Relaxed structures from a DFT study of F on C's site at the Si core of the basal 30° Shockley partial in SiC (P63mc)

They can include metastable forms and reference structures, such as a clean host or a free molecule. Learned potentials proposed many of the starting structures, and made any amorphous part.

The defect in the perfect supercell (C447FSi448, charge +1), relaxed in r2SCAN:
896
Lattice="18.6574 -20.1532 -1.5388 18.6574 20.1532 1.5388 0 0 12.3107" pbc="T T T"
Si 17.771 -17.628 0.024
C 17.776 -15.739 0.006
Si 15.994 -15.111 0.003
Si 21.331 -15.1 0.013
C 15.994 -13.225 0.003
C 21.325 -13.217 0.006
Si 14.215 -12.593 0.001
Si 19.547 -12.587 0.006
Si 24.878 -12.589 0.006
C 14.215 -10.7 0.002
C 19.546 -10.696 0.004
C 24.877 -10.696 0.003
Si 10.661 -10.076 0.001
Si 15.991 -10.073 0.002
Si 21.323 -10.071 0.003
Si 26.654 -10.074 0.002
C 10.659 -8.187 0.002
C 15.991 -8.186 0.002
C 21.322 -8.184 0.002
C 26.653 -8.186 -0.001
Si 7.105 -7.557 0.001
Si 12.437 -7.556 0.002
Si 17.768 -7.554 0.002
Si 23.099 -7.554 0.001
Si 28.429 -7.557 -0.003
C 7.1 -5.658 0.004
C 12.434 -5.661 0.003
C 17.767 -5.661 0.002
C 23.099 -5.66 -0.001
C 28.431 -5.662 -0.006
Si 5.325 -5.036 0.001
Si 10.658 -5.038 0.004
Si 15.99 -5.037 0.002
Si 21.322 -5.037 0
Si 26.653 -5.038 -0.004
Si 31.981 -5.044 -0.009
C 31.985 -3.152 -0.01
C 5.31 -3.14 0.011
C 10.656 -3.149 0.006
C 15.99 -3.149 0.003
C 21.323 -3.149 0
C 26.655 -3.149 -0.004
Si 3.533 -2.504 0.009
Si 8.88 -2.517 0.008
Si 14.213 -2.519 0.004
Si 19.545 -2.519 0.001
Si 24.877 -2.518 -0.002
Si 30.206 -2.52 -0.007
C 8.879 -0.623 0.013
C 14.213 -0.625 0.005
C 19.546 -0.624 0.001
C 24.879 -0.624 -0.002
C 30.213 -0.625 -0.004
C 35.496 -0.648 -0.048
Si 5.296 0.01 0.041
Si 10.659 0 0.008
Si 15.992 -0.002 0.003
Si 21.323 -0.001 -0.001
C 3.469 -0.603 0.085
C 15.108 -15.737 1.541
C 13.328 -13.225 1.54
C 18.657 -13.217 1.544
C 23.99 -13.216 1.548
Si 16.879 -12.588 1.542
Si 22.214 -12.585 1.546
C 11.549 -10.7 1.54
C 16.879 -10.696 1.541
C 22.211 -10.694 1.543
Si 13.326 -10.075 1.54
Si 18.657 -10.071 1.542
Si 23.989 -10.072 1.542
C 7.994 -8.187 1.54
C 13.325 -8.187 1.541
C 18.656 -8.185 1.541
C 23.988 -8.185 1.54
C 29.318 -8.188 1.536
Si 9.771 -7.556 1.541
Si 15.102 -7.555 1.541
Si 20.433 -7.553 1.541
Si 25.765 -7.555 1.538
C 9.768 -5.661 1.542
C 15.101 -5.661 1.541
C 20.433 -5.66 1.54
C 25.765 -5.661 1.536
C 31.096 -5.664 1.53
Si 7.992 -5.037 1.543
Si 13.324 -5.038 1.542
Si 18.656 -5.037 1.54
Si 23.987 -5.037 1.537
Si 29.317 -5.04 1.533
C 29.321 -3.15 1.532
C 7.988 -3.148 1.546
C 13.323 -3.15 1.543
C 18.656 -3.149 1.54
C 23.989 -3.149 1.537
Si 6.213 -2.514 1.549
Si 11.547 -2.518 1.544
Si 16.879 -2.519 1.541
Si 22.211 -2.518 1.538
Si 27.542 -2.519 1.534
Si 32.872 -2.521 1.528
C 11.547 -0.624 1.546
C 16.88 -0.625 1.541
C 22.212 -0.624 1.538
C 27.546 -0.624 1.535
C 32.894 -0.625 1.532
Si 13.326 -0.001 1.544
Si 18.657 -0.002 1.54
Si 23.989 -0.001 1.537
Si 29.321 0 1.534
Si 34.671 0.004 1.531
C 13.325 1.887 1.543
C 18.657 1.887 1.539
C 23.99 1.888 1.537
C 29.323 1.888 1.535
C 34.66 1.887 1.536
Si 9.774 2.521 1.546
Si 15.103 2.517 1.541
Si 20.434 2.517 1.538
Si 25.766 2.519 1.536
Si 31.097 2.521 1.536
C 9.773 4.415 1.544
C 15.103 4.412 1.54
C 20.435 4.412 1.538
C 25.766 4.413 1.537
C 31.098 4.414 1.538
Si 7.998 5.042 1.546
Si 13.326 5.035 1.541
Si 18.657 5.033 1.538
Si 23.989 5.035 1.537
Si 29.319 5.039 1.538
C 7.996 6.93 1.543
C 13.325 6.924 1.54
C 18.657 6.922 1.537
C 23.989 6.925 1.538
C 29.32 6.927 1.539
Si 16.879 7.55 1.537
Si 11.549 7.556 1.541
Si 22.212 7.552 1.537
Si 27.542 7.557 1.538
C 16.878 9.445 1.535
C 22.211 9.448 1.536
C 11.548 9.451 1.538
C 27.541 9.453 1.539
Si 13.324 10.071 1.536
Si 18.655 10.062 1.534
Si 23.988 10.072 1.538
C 13.324 11.961 1.533
C 18.654 11.953 1.529
C 23.986 11.963 1.538
Si 15.1 12.585 1.531
Si 20.435 12.573 1.533
C 15.103 14.484 1.527
C 20.43 14.47 1.532
Si 18.633 15.025 1.493
C 18.618 16.891 1.468
Si 16.853 17.591 1.503
C 18.673 -18.191 1.574
Si 20.45 -17.576 1.571
C 20.442 -15.702 1.559
Si 18.659 -15.1 1.552
C 6.21 -0.62 1.559
Si 7.994 0.003 1.55
C 7.994 1.891 1.55
C 2.687 1.962 1.576
Si 4.464 2.552 1.559
C 4.454 4.437 1.552
Si 2.663 0.11 1.716
F 19.22 19.028 2.537
C 35.646 -0.604 3.035
Si 19.504 17.345 3.004
Si 17.768 -17.601 3.101
C 17.768 -15.717 3.094
Si 15.99 -15.103 3.083
Si 21.331 -15.094 3.096
C 15.991 -13.219 3.081
C 21.326 -13.212 3.089
Si 14.213 -12.59 3.079
Si 19.547 -12.585 3.085
Si 24.879 -12.588 3.085
C 14.214 -10.698 3.079
C 19.545 -10.694 3.082
C 24.877 -10.695 3.082
Si 10.661 -10.076 3.079
Si 15.991 -10.072 3.08
Si 21.323 -10.071 3.082
Si 26.654 -10.074 3.08
C 10.659 -8.188 3.079
C 15.991 -8.186 3.08
C 21.322 -8.184 3.08
C 26.653 -8.186 3.077
Si 7.107 -7.558 3.079
Si 12.437 -7.556 3.08
Si 17.768 -7.554 3.08
Si 23.099 -7.553 3.079
Si 28.429 -7.557 3.075
C 7.103 -5.662 3.081
C 12.435 -5.662 3.081
C 17.767 -5.661 3.079
C 23.099 -5.66 3.077
C 28.43 -5.662 3.072
Si 5.33 -5.04 3.084
Si 10.659 -5.038 3.081
Si 15.99 -5.037 3.08
Si 21.322 -5.037 3.078
Si 26.652 -5.038 3.074
Si 31.982 -5.041 3.068
C 31.988 -3.151 3.066
C 5.32 -3.149 3.083
C 10.657 -3.149 3.083
C 15.99 -3.15 3.08
C 21.322 -3.149 3.077
C 26.654 -3.149 3.073
Si 3.551 -2.513 3.097
Si 8.882 -2.517 3.085
Si 14.213 -2.519 3.082
Si 19.545 -2.518 3.079
Si 24.877 -2.518 3.075
Si 30.209 -2.519 3.07
C 8.882 -0.623 3.088
C 14.213 -0.624 3.082
C 19.546 -0.624 3.079
C 24.879 -0.624 3.075
C 30.217 -0.624 3.07
Si 5.356 0.01 3.109
Si 10.661 0.001 3.085
Si 15.991 -0.002 3.08
Si 21.323 -0.001 3.077
Si 26.655 0 3.074
Si 31.994 0.001 3.068
C 5.338 1.898 3.097
C 10.661 1.889 3.085
C 15.991 1.887 3.08
C 21.323 1.887 3.077
C 26.656 1.888 3.075
C 31.991 1.889 3.072
Si 7.116 2.527 3.092
Si 12.438 2.519 3.082
Si 17.769 2.517 3.078
Si 23.1 2.518 3.076
Si 28.431 2.52 3.074
Si 33.764 2.524 3.077
C 7.111 4.42 3.087
C 12.438 4.413 3.08
C 17.768 4.411 3.077
C 23.101 4.412 3.076
C 28.432 4.414 3.076
Si 10.662 5.038 3.082
Si 15.991 5.033 3.078
Si 21.323 5.034 3.076
Si 26.654 5.037 3.076
Si 31.985 5.041 3.077
Si 5.339 5.053 3.091
C 10.661 6.927 3.08
C 15.991 6.922 3.077
C 21.323 6.923 3.076
C 26.654 6.926 3.077
Si 19.546 7.55 3.076
Si 8.885 7.56 3.082
Si 14.214 7.553 3.078
Si 24.877 7.555 3.076
Si 30.207 7.559 3.078
C 14.213 9.448 3.075
C 19.545 9.446 3.074
C 8.884 9.454 3.08
C 24.876 9.451 3.077
Si 10.66 10.076 3.077
Si 15.989 10.065 3.074
Si 21.323 10.065 3.076
Si 26.653 10.076 3.078
C 15.988 11.955 3.071
C 21.322 11.956 3.076
Si 12.436 12.593 3.072
Si 17.763 12.572 3.072
Si 23.1 12.587 3.077
C 17.765 14.469 3.066
C 23.097 14.489 3.08
Si 15.988 15.102 3.067
Si 21.323 15.079 3.076
C 15.996 17 3.063
C 21.302 17.003 3.079
C 3.591 -0.622 3.151
Si 0.15 0.11 3.155
C 18.662 -18.257 4.628
Si 20.439 -17.622 4.635
C 15.105 -15.737 4.618
C 20.436 -15.73 4.629
Si 18.66 -15.1 4.629
C 13.327 -13.225 4.617
C 18.659 -13.217 4.625
C 23.989 -13.221 4.625
Si 16.88 -12.588 4.62
Si 22.214 -12.585 4.626
C 11.549 -10.7 4.618
C 16.88 -10.697 4.62
C 22.212 -10.694 4.622
Si 13.325 -10.074 4.618
Si 18.657 -10.072 4.621
Si 23.989 -10.071 4.621
C 7.994 -8.188 4.618
C 13.325 -8.187 4.619
C 18.656 -8.185 4.62
C 23.988 -8.184 4.618
C 29.318 -8.188 4.613
Si 9.772 -7.557 4.619
Si 15.102 -7.555 4.619
Si 20.433 -7.553 4.619
Si 25.764 -7.555 4.616
C 9.77 -5.662 4.62
C 15.101 -5.661 4.619
C 20.433 -5.66 4.617
C 25.765 -5.661 4.613
C 31.095 -5.664 4.606
Si 7.995 -5.039 4.621
Si 13.325 -5.038 4.62
Si 18.656 -5.037 4.618
Si 23.987 -5.037 4.615
Si 29.317 -5.039 4.609
C 7.993 -3.15 4.623
C 29.321 -3.15 4.608
C 13.324 -3.15 4.621
C 18.656 -3.149 4.618
C 23.988 -3.149 4.614
Si 6.22 -2.517 4.627
Si 11.548 -2.519 4.622
Si 16.879 -2.519 4.619
Si 22.211 -2.518 4.616
Si 27.542 -2.519 4.611
Si 32.88 -2.517 4.6
C 6.233 -0.621 4.643
C 11.547 -0.624 4.624
C 16.879 -0.625 4.619
C 22.212 -0.624 4.616
C 27.546 -0.624 4.611
C 32.905 -0.621 4.594
Si 8.006 0.003 4.633
Si 13.326 -0.001 4.622
Si 18.657 -0.002 4.618
Si 23.989 -0.001 4.614
Si 29.322 0 4.608
Si 34.692 0.009 4.59
C 2.673 1.899 4.638
C 8 1.891 4.63
C 13.326 1.887 4.621
C 18.657 1.887 4.617
C 23.99 1.888 4.614
C 29.323 1.888 4.611
C 34.661 1.895 4.612
Si 4.452 2.532 4.636
Si 9.777 2.522 4.625
Si 15.103 2.517 4.619
Si 20.434 2.517 4.616
Si 25.766 2.519 4.614
Si 31.097 2.521 4.611
C 4.446 4.424 4.628
C 9.774 4.416 4.622
C 15.103 4.412 4.617
C 20.434 4.412 4.615
C 25.766 4.413 4.615
C 31.098 4.415 4.615
Si 8 5.043 4.625
Si 13.326 5.036 4.619
Si 18.657 5.033 4.616
Si 23.989 5.035 4.615
Si 29.319 5.039 4.615
C 7.997 6.93 4.622
C 13.326 6.925 4.617
C 18.657 6.922 4.615
C 23.989 6.925 4.615
C 29.32 6.927 4.616
Si 11.549 7.557 4.619
Si 16.88 7.551 4.615
Si 22.212 7.552 4.615
Si 27.542 7.557 4.616
C 16.879 9.447 4.613
C 22.212 9.448 4.615
C 11.549 9.452 4.616
C 27.541 9.453 4.617
Si 13.325 10.072 4.614
Si 18.657 10.064 4.613
Si 23.988 10.072 4.616
C 13.326 11.963 4.611
C 18.657 11.955 4.611
C 23.987 11.963 4.617
Si 15.101 12.589 4.609
Si 20.434 12.579 4.615
C 15.103 14.487 4.605
C 20.434 14.479 4.617
Si 18.654 15.077 4.611
C 18.665 17 4.594
Si 16.894 17.648 4.593
C 0.927 -0.624 4.674
Si 2.697 0.009 4.676
C 28.43 -5.662 6.148
Si 31.982 -5.04 6.143
C 26.654 -3.149 6.15
C 31.988 -3.149 6.138
Si 30.209 -2.519 6.144
C 30.217 -0.624 6.143
C 35.549 -0.623 6.142
Si 26.654 0 6.15
Si 31.995 0.001 6.137
C 31.989 1.888 6.148
C 15.991 11.96 6.148
Si 12.436 12.594 6.149
Si 17.767 12.583 6.149
C 17.767 14.485 6.146
Si 15.991 15.114 6.14
C 16.005 17.01 6.131
Si 17.767 -17.624 6.159
C 17.77 -15.734 6.165
Si 15.991 -15.11 6.158
Si 21.326 -15.107 6.167
C 15.992 -13.224 6.158
C 21.324 -13.221 6.164
Si 14.214 -12.593 6.157
Si 19.547 -12.588 6.163
Si 24.878 -12.591 6.162
C 14.214 -10.699 6.157
C 19.546 -10.696 6.161
C 24.877 -10.697 6.159
Si 10.661 -10.076 6.157
Si 15.991 -10.074 6.158
Si 21.323 -10.071 6.161
Si 26.653 -10.075 6.157
C 10.66 -8.188 6.158
C 15.991 -8.186 6.158
C 21.322 -8.184 6.158
C 26.653 -8.187 6.154
Si 7.107 -7.559 6.157
Si 12.437 -7.556 6.158
Si 17.767 -7.554 6.158
Si 23.099 -7.553 6.156
Si 28.429 -7.557 6.152
C 7.106 -5.663 6.159
C 12.435 -5.662 6.159
C 17.767 -5.661 6.157
C 23.099 -5.66 6.154
Si 5.332 -5.041 6.16
Si 10.66 -5.039 6.159
Si 15.99 -5.037 6.158
Si 21.322 -5.036 6.156
Si 26.652 -5.038 6.151
C 5.331 -3.151 6.164
C 10.658 -3.15 6.161
C 15.99 -3.15 6.158
C 21.322 -3.149 6.155
Si 3.56 -2.52 6.169
Si 8.884 -2.518 6.164
Si 14.213 -2.519 6.16
Si 19.545 -2.518 6.156
Si 24.876 -2.518 6.152
C 3.572 -0.624 6.199
C 8.887 -0.624 6.171
C 14.213 -0.625 6.161
C 19.546 -0.624 6.156
C 24.878 -0.624 6.152
Si 0.004 0.008 6.171
Si 5.345 0.004 6.182
Si 10.663 0 6.166
Si 15.991 -0.002 6.159
Si 21.323 -0.001 6.155
C 5.335 1.892 6.173
C 10.662 1.889 6.164
C 15.991 1.887 6.158
C 21.324 1.887 6.155
C 26.656 1.888 6.152
Si 7.113 2.524 6.168
Si 12.439 2.519 6.16
Si 17.768 2.516 6.156
Si 23.1 2.518 6.154
Si 28.431 2.52 6.15
Si 33.761 2.523 6.151
C 7.109 4.418 6.164
C 12.438 4.413 6.158
C 17.768 4.411 6.155
C 23.101 4.412 6.154
C 28.432 4.414 6.153
Si 5.335 5.046 6.167
Si 10.663 5.039 6.16
Si 15.991 5.034 6.156
Si 21.323 5.034 6.154
Si 26.654 5.037 6.154
Si 31.983 5.041 6.155
C 10.661 6.927 6.158
C 15.991 6.923 6.154
C 21.323 6.923 6.154
C 26.654 6.926 6.154
Si 8.885 7.56 6.16
Si 14.214 7.554 6.155
Si 19.546 7.55 6.153
Si 24.877 7.555 6.154
Si 30.207 7.559 6.156
C 14.214 9.45 6.153
C 19.546 9.446 6.152
C 8.884 9.454 6.157
C 24.877 9.451 6.154
Si 10.661 10.076 6.155
Si 15.991 10.069 6.151
Si 21.323 10.068 6.154
Si 26.653 10.075 6.156
C 21.323 11.959 6.154
Si 23.1 12.591 6.156
C 23.098 14.488 6.158
Si 21.325 15.107 6.159
C 21.324 17 6.162
Si 19.561 17.638 6.153
C 18.657 -18.268 7.699
Si 20.436 -17.629 7.707
C 15.105 -15.738 7.696
C 20.435 -15.738 7.706
Si 18.66 -15.112 7.702
C 13.327 -13.226 7.695
C 18.658 -13.226 7.702
C 23.989 -13.223 7.701
Si 16.88 -12.592 7.697
Si 22.213 -12.59 7.702
C 11.549 -10.7 7.695
C 16.88 -10.699 7.697
C 22.211 -10.697 7.699
Si 13.326 -10.076 7.696
Si 18.657 -10.072 7.698
Si 23.988 -10.072 7.697
C 7.995 -8.189 7.696
C 13.325 -8.188 7.697
C 18.656 -8.186 7.697
C 23.988 -8.185 7.695
C 29.317 -8.188 7.69
Si 9.772 -7.557 7.697
Si 15.102 -7.555 7.697
Si 20.433 -7.553 7.696
Si 25.764 -7.555 7.693
C 9.77 -5.662 7.698
C 15.101 -5.662 7.697
C 20.433 -5.66 7.695
C 25.765 -5.661 7.691
C 31.094 -5.664 7.682
Si 7.995 -5.039 7.699
Si 13.324 -5.038 7.698
Si 18.656 -5.037 7.696
Si 23.987 -5.037 7.693
Si 29.316 -5.039 7.686
C 7.993 -3.15 7.702
C 13.323 -3.15 7.699
C 18.656 -3.149 7.696
C 23.989 -3.149 7.692
C 29.32 -3.15 7.683
Si 6.22 -2.518 7.706
Si 11.547 -2.519 7.701
Si 16.879 -2.519 7.697
Si 22.211 -2.518 7.694
Si 27.541 -2.519 7.687
Si 32.869 -2.522 7.678
C 0.894 -0.63 7.693
C 6.221 -0.623 7.72
C 11.547 -0.624 7.705
C 16.88 -0.625 7.697
C 22.213 -0.624 7.694
C 27.545 -0.624 7.687
C 32.872 -0.626 7.68
Si 2.67 0.002 7.723
Si 7.998 0.002 7.711
Si 13.325 -0.001 7.701
Si 18.657 -0.002 7.695
Si 23.989 -0.001 7.692
Si 29.32 0 7.683
Si 34.643 0.001 7.673
C 2.667 1.89 7.712
C 7.996 1.89 7.707
C 13.325 1.887 7.699
C 18.657 1.887 7.695
C 23.99 1.888 7.692
C 29.322 1.888 7.688
C 34.651 1.889 7.69
Si 4.446 2.525 7.71
Si 9.774 2.521 7.703
Si 15.103 2.517 7.697
Si 20.434 2.517 7.694
Si 25.766 2.519 7.691
Si 31.096 2.52 7.687
C 4.443 4.418 7.705
C 9.773 4.415 7.7
C 15.103 4.412 7.695
C 20.434 4.411 7.693
C 25.767 4.413 7.692
C 31.097 4.414 7.693
Si 7.998 5.041 7.702
Si 13.326 5.036 7.697
Si 18.657 5.033 7.693
Si 23.989 5.035 7.693
Si 29.319 5.038 7.693
C 7.996 6.929 7.7
C 13.326 6.925 7.695
C 18.657 6.922 7.692
C 23.989 6.925 7.693
C 29.32 6.927 7.694
Si 11.55 7.557 7.696
Si 16.88 7.551 7.692
Si 22.212 7.552 7.693
Si 27.542 7.557 7.694
C 16.88 9.447 7.69
C 22.212 9.448 7.692
C 11.549 9.452 7.694
C 27.541 9.452 7.694
Si 13.326 10.073 7.691
Si 18.657 10.066 7.689
Si 23.988 10.072 7.694
C 13.326 11.963 7.688
C 18.657 11.958 7.686
C 23.987 11.963 7.694
Si 15.101 12.591 7.685
Si 20.434 12.588 7.691
C 15.103 14.49 7.678
C 20.433 14.486 7.692
Si 18.658 15.107 7.684
C 18.658 16.999 7.675
Si 16.883 17.634 7.677
Si 17.762 -17.634 9.228
C 17.773 -15.747 9.246
Si 15.991 -15.114 9.237
Si 21.324 -15.11 9.244
C 15.994 -13.228 9.236
C 21.323 -13.224 9.241
Si 14.215 -12.595 9.234
Si 19.547 -12.59 9.239
Si 24.879 -12.589 9.238
C 14.215 -10.701 9.235
C 19.546 -10.698 9.237
C 24.877 -10.697 9.236
Si 10.661 -10.076 9.234
Si 15.991 -10.074 9.236
Si 21.323 -10.072 9.237
Si 26.654 -10.074 9.234
C 10.659 -8.188 9.236
C 15.991 -8.187 9.236
C 21.322 -8.185 9.235
C 26.653 -8.186 9.232
Si 7.107 -7.558 9.235
Si 12.437 -7.556 9.236
Si 17.767 -7.554 9.236
Si 23.099 -7.554 9.234
Si 28.429 -7.557 9.229
C 7.104 -5.662 9.237
C 12.435 -5.662 9.237
C 17.767 -5.661 9.235
C 23.099 -5.66 9.232
C 28.431 -5.662 9.227
Si 5.329 -5.04 9.236
Si 10.659 -5.038 9.238
Si 15.99 -5.037 9.236
Si 21.322 -5.037 9.233
Si 26.653 -5.038 9.229
Si 31.978 -5.044 9.219
C 31.98 -3.154 9.216
C 5.325 -3.15 9.242
C 10.656 -3.149 9.24
C 15.99 -3.15 9.236
C 21.323 -3.149 9.233
C 26.655 -3.149 9.228
Si 3.552 -2.52 9.24
Si 8.88 -2.518 9.243
Si 14.213 -2.519 9.237
Si 19.545 -2.518 9.234
Si 24.877 -2.518 9.23
Si 30.202 -2.52 9.222
C 14.214 -0.625 9.238
C 19.546 -0.624 9.234
C 24.879 -0.624 9.23
C 30.203 -0.626 9.222
C 35.529 -0.631 9.211
Si 10.658 0 9.245
Si 15.992 -0.002 9.236
Si 21.323 -0.001 9.233
Si 26.656 -0.001 9.228
Si 31.973 -0.001 9.215
Si 37.302 -0.002 9.192
C 5.328 1.891 9.25
C 10.659 1.888 9.241
C 15.991 1.887 9.235
C 21.324 1.887 9.232
C 26.656 1.888 9.23
C 31.985 1.887 9.227
Si 7.108 2.522 9.245
Si 12.438 2.518 9.238
Si 17.769 2.516 9.234
Si 23.101 2.517 9.231
Si 28.432 2.519 9.229
Si 33.757 2.523 9.225
C 7.107 4.416 9.241
C 12.437 4.413 9.236
C 17.768 4.411 9.232
C 23.101 4.412 9.231
C 28.432 4.413 9.231
Si 5.332 5.043 9.243
Si 10.662 5.038 9.238
Si 15.991 5.034 9.233
Si 21.323 5.033 9.232
Si 26.654 5.037 9.231
Si 31.983 5.04 9.233
C 10.661 6.926 9.236
C 15.991 6.923 9.232
C 21.324 6.922 9.231
C 26.655 6.926 9.232
Si 19.546 7.55 9.23
Si 8.885 7.559 9.237
Si 14.214 7.553 9.233
Si 24.877 7.555 9.232
Si 30.207 7.559 9.233
C 14.214 9.449 9.23
C 19.547 9.445 9.227
C 8.884 9.454 9.235
C 24.877 9.451 9.232
Si 10.66 10.075 9.232
Si 15.99 10.068 9.228
Si 21.323 10.069 9.23
Si 26.653 10.075 9.233
C 15.99 11.959 9.224
C 21.322 11.96 9.23
Si 12.435 12.593 9.226
Si 17.766 12.583 9.222
Si 23.099 12.591 9.233
C 17.765 14.48 9.215
C 23.097 14.489 9.235
Si 15.988 15.106 9.217
Si 21.323 15.108 9.233
C 15.99 16.998 9.211
C 21.32 17 9.238
Si 19.545 17.627 9.218
C 3.546 -0.624 9.269
C 8.876 -0.623 9.252
Si 5.327 0.003 9.256
C 0.872 -0.648 10.725
Si 34.608 -0.003 10.729
C 18.645 16.985 10.745
Si 16.87 17.623 10.747
C 18.671 -18.31 10.8
Si 20.452 -17.628 10.793
C 15.106 -15.741 10.775
C 20.433 -15.739 10.786
Si 18.661 -15.108 10.783
C 13.328 -13.227 10.773
C 18.658 -13.224 10.778
C 23.99 -13.218 10.777
Si 16.881 -12.592 10.775
Si 22.213 -12.587 10.777
C 11.55 -10.7 10.773
C 16.88 -10.699 10.775
C 22.211 -10.695 10.775
Si 13.326 -10.076 10.774
Si 18.657 -10.072 10.775
Si 23.989 -10.072 10.774
C 7.993 -8.187 10.774
C 13.325 -8.188 10.774
C 18.656 -8.186 10.774
C 23.988 -8.185 10.773
C 29.318 -8.189 10.769
Si 9.771 -7.556 10.774
Si 15.102 -7.555 10.774
Si 20.433 -7.554 10.774
Si 25.765 -7.555 10.771
C 9.768 -5.661 10.776
C 15.101 -5.661 10.774
C 20.433 -5.66 10.773
C 25.765 -5.661 10.769
C 31.095 -5.664 10.762
Si 7.992 -5.037 10.776
Si 13.324 -5.038 10.775
Si 18.656 -5.037 10.773
Si 23.988 -5.037 10.77
Si 29.317 -5.04 10.765
C 29.32 -3.15 10.764
C 7.986 -3.147 10.781
C 13.323 -3.15 10.776
C 18.656 -3.149 10.773
C 23.989 -3.149 10.77
Si 6.209 -2.515 10.784
Si 11.547 -2.518 10.778
Si 16.879 -2.519 10.774
Si 22.211 -2.518 10.771
Si 27.541 -2.519 10.767
Si 32.859 -2.528 10.753
C 6.192 -0.62 10.805
C 11.547 -0.624 10.781
C 16.88 -0.625 10.774
C 22.213 -0.624 10.771
C 27.545 -0.624 10.768
C 32.854 -0.632 10.753
Si 2.652 0.005 10.803
Si 7.984 0.002 10.792
Si 13.326 -0.001 10.777
Si 18.657 -0.002 10.773
Si 23.99 -0.001 10.77
Si 29.32 -0.001 10.766
C 2.659 1.888 10.79
C 7.991 1.889 10.784
C 13.325 1.887 10.776
C 18.658 1.887 10.772
C 23.99 1.888 10.77
C 29.322 1.887 10.768
C 34.647 1.883 10.767
Si 4.443 2.525 10.787
Si 9.772 2.52 10.78
Si 15.103 2.517 10.774
Si 20.435 2.517 10.771
Si 25.766 2.518 10.769
Si 31.096 2.519 10.768
C 4.441 4.418 10.784
C 9.772 4.414 10.777
C 15.102 4.411 10.773
C 20.435 4.411 10.771
C 25.767 4.413 10.77
C 31.098 4.413 10.771
Si 7.997 5.041 10.779
Si 13.326 5.035 10.774
Si 18.657 5.033 10.771
Si 23.989 5.035 10.77
Si 29.319 5.038 10.771
C 7.996 6.929 10.776
C 13.325 6.924 10.772
C 18.657 6.922 10.77
C 23.989 6.924 10.771
C 29.32 6.926 10.772
Si 11.549 7.556 10.774
Si 16.88 7.55 10.77
Si 22.212 7.552 10.77
Si 27.542 7.557 10.772
C 16.879 9.445 10.767
C 22.212 9.448 10.769
C 11.548 9.451 10.771
C 27.541 9.452 10.773
Si 13.324 10.071 10.769
Si 18.657 10.062 10.764
Si 23.988 10.072 10.771
C 18.657 11.95 10.759
C 13.323 11.961 10.765
C 23.987 11.963 10.772
Si 15.098 12.585 10.761
Si 20.433 12.584 10.767
C 15.096 14.481 10.753
C 20.43 14.483 10.769
Si 18.65 15.091 10.751
Si 37.179 0.017 12.083
Si 26.655 -0.001 12.307
Si 31.986 -0.001 12.305
C 5.324 1.896 12.33
C 10.659 1.888 12.318
C 15.991 1.887 12.313
C 21.324 1.887 12.31
C 26.656 1.888 12.308
C 31.989 1.886 12.307
Si 7.108 2.523 12.322
Si 12.438 2.518 12.315
Si 17.769 2.516 12.311
Si 23.1 2.518 12.309
Si 28.431 2.519 12.308
Si 33.761 2.521 12.31
C 7.108 4.417 12.318
C 12.437 4.413 12.313
C 17.768 4.411 12.31
C 23.101 4.412 12.309
C 28.432 4.414 12.309
Si 10.662 5.038 12.315
Si 15.991 5.033 12.311
Si 21.323 5.033 12.309
Si 26.654 5.037 12.309
Si 31.984 5.039 12.311
Si 5.336 5.05 12.319
C 10.661 6.926 12.313
C 15.991 6.922 12.309
C 21.323 6.923 12.309
C 26.654 6.926 12.31
Si 19.546 7.55 12.308
Si 8.885 7.56 12.314
Si 14.213 7.552 12.31
Si 24.877 7.555 12.309
Si 30.207 7.558 12.311
C 14.211 9.446 12.308
C 19.546 9.445 12.306
C 8.884 9.454 12.312
C 24.876 9.451 12.31
Si 10.66 10.075 12.31
Si 15.987 10.063 12.306
Si 21.323 10.066 12.306
Si 26.653 10.075 12.311
C 15.983 11.95 12.301
C 21.323 11.956 12.305
Si 12.436 12.592 12.305
Si 17.759 12.562 12.291
Si 23.099 12.59 12.31
C 17.75 14.447 12.274
C 23.095 14.489 12.313
Si 15.98 15.092 12.289
Si 21.321 15.103 12.308
C 15.978 16.985 12.281
C 21.314 17 12.315
Si 19.534 17.592 12.273
